Relaxed structures: P4/mmm FeNi(001) on Fm-3m TaN(100)

8 cells of FeNi(001) on 5 of TaN(100), with [1-10] along [01-3]; the film is strained by −1.8% and −1.8% in the plane and +2.0% along its normal. The learned potential PET-MAD placed the film on the substrate, for up to three pairs of terminations. DFT then relaxed up to 6 Å on each side of the interface, with the rest of the substrate held and the rest of the film rigid, and the same atoms of each slab alone.

The interface (32 Fe, 30 N, 32 Ni and 30 Ta atoms), relaxed in r2SCAN+rVV10:
124
Lattice="3.1032 6.2063 0 -6.2063 3.1032 0 0 0 40.32" pbc="T T F"
N -3.381 3.003 6.834
N -0.277 3.003 6.834
N -3.381 6.106 6.834
N -0.277 6.106 6.834
N 2.826 6.106 6.834
Ta -1.831 1.448 7.195
Ta -4.934 4.551 7.195
Ta -1.831 4.551 7.195
Ta 1.272 4.551 7.195
Ta -1.831 7.654 7.195
Ta -3.341 3.025 9.12
Ta -0.238 3.025 9.12
Ta -3.341 6.128 9.12
Ta -0.238 6.128 9.12
Ta 2.865 6.128 9.12
N -1.789 1.476 9.372
N -4.892 4.58 9.372
N -1.789 4.58 9.372
N 1.314 4.58 9.372
N -1.789 7.683 9.372
N -3.404 3.011 11.375
N -0.301 3.011 11.375
N -3.404 6.114 11.375
N -0.301 6.114 11.375
N 2.802 6.114 11.375
Ta -1.844 1.462 11.586
Ta -4.947 4.565 11.586
Ta -1.844 4.565 11.586
Ta 1.259 4.565 11.586
Ta -1.844 7.668 11.586
Ta -3.326 3.178 13.512
Ta -0.247 2.9 13.582
Ta -0.413 6.219 13.583
N 1.273 4.637 13.665
N -1.818 7.942 13.707
N -1.972 1.509 13.768
N -1.685 4.508 13.817
N -4.762 4.687 13.751
Ta -3.196 6.194 13.854
Ta 2.836 6.329 13.92
N -3.355 3.085 15.787
Ta 1.367 4.595 15.835
Ta -1.862 7.671 15.844
Ta -1.716 1.484 15.867
Ta -4.985 4.583 15.9
Ta -1.884 4.714 15.905
N -0.24 6.173 15.925
N -0.286 3.102 15.957
N -3.433 6.133 16.146
N 2.866 6.121 16.185
N -1.877 1.535 17.989
N -1.834 4.543 17.999
N -4.874 4.565 18.012
N 1.254 4.603 18.04
N -1.759 7.738 17.994
Ta -0.218 3.007 18.463
Ta -0.303 6.113 18.469
Ta -3.312 6.221 18.471
Ta 2.777 6.2 18.481
Ta -3.377 3.04 18.622
Fe 1.301 4.592 20.46
Fe -1.068 3.807 20.662
Fe -4.123 5.32 20.663
Fe 0.533 6.968 20.657
Fe -2.521 8.46 20.659
Fe -0.244 1.489 20.757
Fe -1.791 6.135 20.756
Fe -3.35 3.039 20.91
Ni 0.541 3.061 22.436
Ni -0.22 5.356 22.436
Ni 2.074 6.117 22.434
Ni -3.372 6.925 22.434
Ni -1.779 2.256 22.509
Ni -4.918 3.818 22.508
Ni -2.568 4.607 22.508
Ni -1.026 7.673 22.509
Fe -0.245 1.486 24.277
Fe -3.348 3.037 24.287
Fe -1.008 3.82 24.272
Fe 1.307 4.589 24.282
Fe -4.129 5.377 24.272
Fe -1.796 6.14 24.277
Fe 0.537 6.903 24.272
Fe -2.585 8.463 24.273
Ni -1.796 2.262 26.08
Ni 0.531 3.037 26.08
Ni -4.9 3.813 26.08
Ni -2.572 4.589 26.08
Ni -0.245 5.365 26.08
Ni 2.082 6.141 26.08
Ni -3.348 6.916 26.08
Ni -1.021 7.692 26.08
Fe -0.245 1.486 27.882
Fe -3.348 3.037 27.882
Fe -1.021 3.813 27.882
Fe 1.307 4.589 27.882
Fe -4.124 5.365 27.882
Fe -1.797 6.141 27.882
Fe 0.531 6.916 27.882
Fe -2.572 8.468 27.882
Ni -1.796 2.262 29.685
Ni 0.531 3.037 29.685
Ni -4.9 3.813 29.685
Ni -2.572 4.589 29.685
Ni -0.245 5.365 29.685
Ni 2.082 6.141 29.685
Ni -3.348 6.916 29.685
Ni -1.021 7.692 29.685
Fe -0.245 1.486 31.487
Fe -3.348 3.037 31.487
Fe -1.021 3.813 31.487
Fe 1.307 4.589 31.487
Fe -4.124 5.365 31.487
Fe -1.797 6.141 31.487
Fe 0.531 6.916 31.487
Fe -2.572 8.468 31.487
Ni -1.796 2.262 33.29
Ni 0.531 3.037 33.29
Ni -4.9 3.813 33.29
Ni -2.572 4.589 33.29
Ni -0.245 5.365 33.29
Ni 2.082 6.141 33.29
Ni -3.348 6.916 33.29
Ni -1.021 7.692 33.29

The strained slab of P4/mmm FeNi(001) alone (32 Fe and 32 Ni atoms), relaxed in r2SCAN+rVV10:
64
Lattice="3.1032 6.2063 0 -6.2063 3.1032 0 0 0 25.92" pbc="T T F"
Fe -0.243 1.498 6.671
Fe -3.346 3.049 6.671
Fe -1.019 3.825 6.671
Fe 1.309 4.601 6.671
Fe -4.122 5.377 6.671
Fe -1.795 6.153 6.671
Fe 0.533 6.928 6.671
Fe -2.57 8.48 6.671
Ni -1.795 2.274 8.449
Ni 0.533 3.049 8.449
Ni -4.898 3.825 8.449
Ni -2.57 4.601 8.449
Ni -0.243 5.377 8.449
Ni 2.084 6.153 8.449
Ni -3.346 6.928 8.449
Ni -1.019 7.704 8.449
Fe -0.243 1.498 10.254
Fe -3.346 3.049 10.254
Fe -1.019 3.825 10.254
Fe 1.309 4.601 10.254
Fe -4.122 5.377 10.254
Fe -1.795 6.153 10.254
Fe 0.533 6.928 10.254
Fe -2.57 8.48 10.254
Ni -1.795 2.274 12.059
Ni 0.533 3.049 12.059
Ni -4.898 3.825 12.059
Ni -2.57 4.601 12.059
Ni -0.243 5.377 12.059
Ni 2.084 6.153 12.059
Ni -3.346 6.928 12.059
Ni -1.019 7.704 12.059
Fe -0.243 1.498 13.861
Fe -3.346 3.049 13.861
Fe -1.019 3.825 13.861
Fe 1.309 4.601 13.861
Fe -4.122 5.377 13.861
Fe -1.795 6.153 13.861
Fe 0.533 6.928 13.861
Fe -2.57 8.48 13.861
Ni -1.795 2.274 15.664
Ni 0.533 3.049 15.664
Ni -4.898 3.825 15.664
Ni -2.57 4.601 15.664
Ni -0.243 5.377 15.664
Ni 2.084 6.153 15.664
Ni -3.346 6.928 15.664
Ni -1.019 7.704 15.664
Fe -0.243 1.498 17.467
Fe -3.346 3.049 17.467
Fe -1.019 3.825 17.467
Fe 1.309 4.601 17.467
Fe -4.122 5.377 17.467
Fe -1.795 6.153 17.467
Fe 0.533 6.928 17.467
Fe -2.57 8.48 17.467
Ni -1.795 2.274 19.269
Ni 0.533 3.049 19.269
Ni -4.898 3.825 19.269
Ni -2.57 4.601 19.269
Ni -0.243 5.377 19.269
Ni 2.084 6.153 19.269
Ni -3.346 6.928 19.269
Ni -1.019 7.704 19.269

The interface (32 Fe, 30 N, 32 Ni and 30 Ta atoms), relaxed in r2SCAN+rVV10:
124
Lattice="3.1032 6.2063 0 -6.2063 3.1032 0 0 0 40.32" pbc="T T F"
N -3.381 3.003 6.953
N -0.277 3.003 6.953
N -3.381 6.106 6.953
N -0.277 6.106 6.953
N 2.826 6.106 6.953
Ta -1.831 1.448 7.314
Ta -4.934 4.551 7.314
Ta -1.831 4.551 7.314
Ta 1.272 4.551 7.314
Ta -1.831 7.654 7.314
Ta -3.341 3.025 9.239
Ta -0.238 3.025 9.239
Ta -3.341 6.128 9.239
Ta -0.238 6.128 9.239
Ta 2.865 6.128 9.239
N -1.789 1.476 9.491
N -4.892 4.58 9.491
N -1.789 4.58 9.491
N 1.314 4.58 9.491
N -1.789 7.683 9.491
N -3.404 3.011 11.494
N -0.301 3.011 11.494
N -3.404 6.114 11.494
N -0.301 6.114 11.494
N 2.802 6.114 11.494
Ta -1.844 1.462 11.705
Ta -4.947 4.565 11.705
Ta -1.844 4.565 11.705
Ta 1.259 4.565 11.705
Ta -1.844 7.668 11.705
Ta 3.011 6.163 13.633
Ta -3.473 6.184 13.697
Ta -0.167 6.331 13.692
N -1.555 1.531 13.818
N -1.754 4.632 13.784
N -4.761 4.482 13.853
N 1.33 4.797 13.878
N -1.873 7.612 13.936
Ta -3.289 2.901 14.002
Ta -0.053 3.07 14.021
Ta -1.777 4.527 15.947
N 2.915 6.16 15.923
Ta -1.804 1.563 15.968
Ta 1.312 4.509 15.969
Ta -4.881 4.657 16.009
Ta -1.651 7.778 16.023
N -0.205 6.142 16.05
N -3.277 6.183 16.094
N -0.239 3.032 16.315
N -3.333 3.12 16.312
N -1.736 1.438 18.096
N -4.913 4.569 18.107
N 1.382 4.683 18.077
N -1.828 7.737 18.097
N -1.766 4.647 18.201
Ta -3.251 2.993 18.618
Ta -0.153 3.128 18.61
Ta -3.371 6.124 18.596
Ta -0.258 6.206 18.612
Ta 2.88 6.178 18.668
Ni -1.808 4.564 20.374
Ni -1.027 2.193 20.69
Ni 1.307 3.01 20.714
Ni -4.168 3.778 20.719
Ni 0.556 5.34 20.712
Ni -2.588 6.92 20.729
Ni -0.262 7.66 20.72
Ni 2.85 6.107 20.934
Fe -2.574 3.033 22.463
Fe -0.282 3.786 22.459
Fe -3.333 5.326 22.473
Fe -1.036 6.083 22.47
Fe 0.513 1.497 22.556
Fe 2.074 4.516 22.563
Fe 1.254 6.883 22.555
Fe -1.766 8.444 22.565
Ni -1.04 2.243 24.295
Ni 1.294 3.006 24.305
Ni -4.122 3.791 24.297
Ni -1.807 4.557 24.279
Ni 0.507 5.325 24.296
Ni 2.847 6.111 24.31
Ni -2.575 6.873 24.299
Ni -0.255 7.662 24.305
Fe 0.52 1.455 26.1
Fe -2.583 3.007 26.1
Fe -0.256 3.782 26.1
Fe 2.071 4.558 26.1
Fe -3.359 5.334 26.1
Fe -1.032 6.11 26.1
Fe 1.296 6.886 26.1
Fe -1.808 8.437 26.1
Ni -1.032 2.231 27.902
Ni 1.296 3.007 27.902
Ni -4.135 3.782 27.902
Ni -1.808 4.558 27.902
Ni 0.52 5.334 27.902
Ni 2.847 6.11 27.902
Ni -2.583 6.886 27.902
Ni -0.256 7.661 27.902
Fe 0.52 1.455 29.705
Fe -2.583 3.007 29.705
Fe -0.256 3.782 29.705
Fe 2.071 4.558 29.705
Fe -3.359 5.334 29.705
Fe -1.032 6.11 29.705
Fe 1.296 6.886 29.705
Fe -1.808 8.437 29.705
Ni -1.032 2.231 31.508
Ni 1.296 3.007 31.508
Ni -4.135 3.782 31.508
Ni -1.808 4.558 31.508
Ni 0.52 5.334 31.508
Ni 2.847 6.11 31.508
Ni -2.583 6.886 31.508
Ni -0.256 7.661 31.508
Fe 0.52 1.455 33.31
Fe -2.583 3.007 33.31
Fe -0.256 3.782 33.31
Fe 2.071 4.558 33.31
Fe -3.359 5.334 33.31
Fe -1.032 6.11 33.31
Fe 1.296 6.886 33.31
Fe -1.808 8.437 33.31

The strained slab of P4/mmm FeNi(001) alone (32 Fe and 32 Ni atoms), relaxed in r2SCAN+rVV10:
64
Lattice="3.1032 6.2063 0 -6.2063 3.1032 0 0 0 25.92" pbc="T T F"
Ni -1.032 2.242 6.702
Ni 1.296 3.018 6.702
Ni -4.135 3.794 6.702
Ni -1.807 4.57 6.702
Ni 0.52 5.345 6.702
Ni 2.847 6.121 6.702
Ni -2.583 6.897 6.702
Ni -0.256 7.673 6.702
Fe 0.52 1.466 8.454
Fe -2.583 3.018 8.454
Fe -0.256 3.794 8.454
Fe 2.071 4.57 8.454
Fe -3.359 5.346 8.454
Fe -1.032 6.121 8.454
Fe 1.296 6.897 8.454
Fe -1.807 8.449 8.454
Ni -1.032 2.242 10.258
Ni 1.296 3.018 10.258
Ni -4.135 3.794 10.258
Ni -1.807 4.57 10.258
Ni 0.52 5.346 10.258
Ni 2.847 6.121 10.258
Ni -2.583 6.897 10.258
Ni -0.256 7.673 10.258
Fe 0.52 1.466 12.059
Fe -2.583 3.018 12.059
Fe -0.256 3.794 12.059
Fe 2.071 4.57 12.059
Fe -3.359 5.346 12.059
Fe -1.032 6.121 12.059
Fe 1.296 6.897 12.059
Fe -1.807 8.449 12.059
Ni -1.032 2.242 13.861
Ni 1.296 3.018 13.861
Ni -4.135 3.794 13.861
Ni -1.807 4.57 13.861
Ni 0.52 5.346 13.861
Ni 2.847 6.121 13.861
Ni -2.583 6.897 13.861
Ni -0.256 7.673 13.861
Fe 0.52 1.466 15.664
Fe -2.583 3.018 15.664
Fe -0.256 3.794 15.664
Fe 2.071 4.57 15.664
Fe -3.359 5.346 15.664
Fe -1.032 6.121 15.664
Fe 1.296 6.897 15.664
Fe -1.807 8.449 15.664
Ni -1.032 2.242 17.467
Ni 1.296 3.018 17.467
Ni -4.135 3.794 17.467
Ni -1.807 4.57 17.467
Ni 0.52 5.346 17.467
Ni 2.847 6.121 17.467
Ni -2.583 6.897 17.467
Ni -0.256 7.673 17.467
Fe 0.52 1.466 19.269
Fe -2.583 3.018 19.269
Fe -0.256 3.794 19.269
Fe 2.071 4.57 19.269
Fe -3.359 5.346 19.269
Fe -1.032 6.121 19.269
Fe 1.296 6.897 19.269
Fe -1.807 8.449 19.269
